Relaxed point defects in ZnO (Pbca)

Each is one defect in a periodic cell, named by the atoms that it adds and removes. Nearby atoms may have rearranged, and its site needn't be the most stable one. Unless it was free, the lattice is the bulk crystal's, which may come from another functional.

La in place of one Zn atom (LaO32Zn31, charge +1), loosely relaxed in r2SCAN:
64
Lattice="6.4278 5.6376 -5.4562 6.4278 -5.6376 -5.4562 -6.4278 5.6376 -5.4562" pbc="T T T"
O 4.049 6.127 -12.668
Zn 7.29 2.327 -12.636
O 5.558 3.305 -12.626
Zn 2.33 5.107 -12.611
Zn 4.064 2.279 -11.91
O 2.351 3.291 -11.921
O 8.813 3.28 -11.889
Zn 5.532 5.112 -11.942
O 2.34 8.967 -11.91
O 11.748 -0.651 -9.995
O 5.613 5.101 -9.955
O 5.623 -0.51 -9.901
Zn 7.298 0.516 -9.945
O 4.042 2.278 -9.885
Zn 8.819 3.273 -9.893
Zn 2.441 3.465 -9.919
O -0.843 5.191 -9.885
Zn 0.868 6.191 -9.893
Zn 2.426 8.84 -9.89
La 0.867 0.507 -9.686
O 8.717 -0.526 -9.158
Zn 10.369 0.5 -9.221
O 7.299 2.298 -9.201
Zn 5.589 3.303 -9.239
O 2.412 5.237 -9.216
Zn 4.158 6.143 -9.186
O 0.828 8.003 -9.196
Zn -0.95 8.872 -9.17
O 2.647 -0.701 -9.067
Zn 4.226 0.516 -9.082
O 0.901 2.653 -9.066
Zn -0.908 3.448 -9.102
Zn 7.311 -3.339 -7.282
Zn -4.11 5.082 -7.261
O 5.615 -2.3 -7.202
Zn 7.285 2.296 -7.187
O 5.573 3.295 -7.228
Zn 2.335 5.18 -7.21
O -2.424 6.129 -7.178
O 4.056 6.181 -7.188
O 4.116 0.527 -7.095
O -0.899 3.35 -7.109
Zn 2.484 -0.549 -7.044
Zn 0.843 2.45 -7.035
O 0.845 0.508 -6.669
Zn 5.494 5.081 -6.556
Zn 4.13 -3.309 -6.468
Zn -2.392 2.281 -6.49
O 0.819 6.159 -6.497
Zn 5.622 -0.526 -6.434
O 7.299 0.518 -6.443
Zn 4.077 2.342 -6.441
O 2.399 3.401 -6.446
Zn -0.908 5.169 -6.441
Zn 0.876 0.484 -4.555
O -2.299 2.263 -4.49
O 4.15 -3.337 -4.436
O 3.991 2.275 -4.441
Zn 2.337 3.345 -4.445
O 2.356 -0.533 -3.808
O 0.838 2.269 -3.823
Zn -0.855 3.327 -3.77
Zn 4.048 0.498 -3.739
O 0.789 0.475 -1.135

La in place of one Zn atom (LaO32Zn31, charge +1), loosely relaxed in HSE06:
64
Lattice="6.4278 5.6376 -5.4562 6.4278 -5.6376 -5.4562 -6.4278 5.6376 -5.4562" pbc="T T T"
O 5.346 4.997 -15.432
O 4.059 6.134 -12.661
Zn 7.292 2.329 -12.636
O 5.561 3.305 -12.62
Zn 2.343 5.117 -12.614
Zn 4.059 2.284 -11.912
O 2.348 3.297 -11.929
O 8.811 3.286 -11.892
Zn 5.542 5.117 -11.942
O 2.343 8.964 -11.914
O 5.612 5.098 -9.952
O 5.616 -0.507 -9.901
Zn 7.294 0.512 -9.949
O 4.036 2.281 -9.886
Zn 8.808 3.271 -9.896
Zn 2.427 3.456 -9.927
O -0.853 5.183 -9.883
Zn 0.858 6.182 -9.891
Zn 2.431 8.845 -9.894
La 0.831 0.495 -9.701
O 8.721 -0.524 -9.162
Zn 10.377 0.495 -9.214
O 7.294 2.291 -9.199
Zn 5.587 3.297 -9.231
O 2.408 5.227 -9.221
Zn 4.151 6.142 -9.191
O 0.837 7.997 -9.198
Zn -0.939 8.873 -9.164
O 2.618 -0.681 -9.085
Zn 4.214 0.516 -9.089
O 0.893 2.615 -9.087
Zn -0.905 3.438 -9.105
Zn 7.303 -3.335 -7.279
Zn -4.107 5.083 -7.261
O 5.607 -2.3 -7.192
Zn 7.282 2.295 -7.183
O 5.575 3.302 -7.22
Zn 2.346 5.178 -7.213
O -2.423 6.13 -7.175
O 4.066 6.179 -7.19
Zn 2.487 -0.545 -7.051
O 4.115 0.531 -7.1
Zn 0.847 2.447 -7.053
O -0.891 3.353 -7.113
O 0.852 0.509 -6.675
Zn 4.121 -3.313 -6.46
Zn -2.38 2.288 -6.485
O 2.398 3.397 -6.45
Zn 5.506 5.088 -6.54
O 0.826 6.157 -6.502
Zn 5.62 -0.52 -6.433
O 7.3 0.515 -6.443
Zn 4.079 2.345 -6.437
Zn -0.903 5.17 -6.442
Zn 0.871 0.487 -4.555
O -2.295 2.268 -4.484
O 4.139 -3.338 -4.429
O 4.002 2.273 -4.437
Zn 2.35 3.344 -4.446
O 2.348 -0.535 -3.811
O 0.841 2.275 -3.825
Zn -0.852 3.333 -3.758
Zn 4.038 0.495 -3.736
O 0.803 0.482 -1.11

La in place of one Zn atom (LaO32Zn31, atomic moments summing to 0.5 μB), relaxed in HSE06:
64
Lattice="6.4278 5.6376 -5.4562 6.4278 -5.6376 -5.4562 -6.4278 5.6376 -5.4562" pbc="T T T"
O 5.338 4.988 -15.442
O 4.062 6.138 -12.674
Zn 7.289 2.335 -12.638
O 5.557 3.309 -12.633
Zn 2.348 5.118 -12.619
Zn 5.544 5.119 -11.953
Zn 4.056 2.289 -11.917
O 2.347 3.301 -11.933
O 8.813 3.287 -11.897
O 2.341 8.969 -11.916
Zn 7.294 0.507 -9.955
O 5.616 5.096 -9.964
O 5.617 -0.515 -9.911
O 4.044 2.28 -9.893
Zn 8.82 3.266 -9.898
Zn 2.436 3.452 -9.931
O -0.851 5.181 -9.892
Zn 0.859 6.18 -9.897
Zn 2.437 8.841 -9.898
La 0.84 0.493 -9.686
O 8.717 -0.536 -9.168
Zn 10.367 0.491 -9.226
O 7.303 2.286 -9.204
Zn 5.598 3.294 -9.243
O 2.408 5.225 -9.225
Zn 4.153 6.135 -9.204
O 0.842 7.995 -9.202
Zn -0.937 8.861 -9.176
O 2.623 -0.686 -9.088
Zn 4.216 0.512 -9.102
O 0.898 2.619 -9.089
Zn -0.903 3.437 -9.113
Zn 7.303 -3.335 -7.278
Zn -4.103 5.09 -7.259
O 5.609 -2.296 -7.204
Zn 7.282 2.299 -7.189
O 5.576 3.307 -7.229
Zn 2.356 5.187 -7.216
O -2.418 6.136 -7.184
O 4.076 6.182 -7.202
Zn 2.498 -0.544 -7.052
O 4.124 0.533 -7.111
Zn 0.845 2.456 -7.052
O -0.893 3.359 -7.121
O 0.854 0.511 -6.702
Zn 4.123 -3.309 -6.472
Zn -2.384 2.293 -6.498
Zn 4.077 2.348 -6.453
O 2.399 3.404 -6.456
Zn 5.516 5.093 -6.549
Zn -0.897 5.177 -6.453
O 0.832 6.16 -6.508
Zn 5.629 -0.518 -6.443
O 7.308 0.519 -6.448
Zn 0.876 0.48 -4.574
O -2.29 2.263 -4.496
O 4.006 2.266 -4.452
Zn 2.351 3.332 -4.451
O 4.15 -3.346 -4.442
O 2.346 -0.54 -3.811
O 0.846 2.261 -3.826
Zn -0.842 3.324 -3.77
Zn 4.037 0.488 -3.745
O 0.81 0.488 -1.095
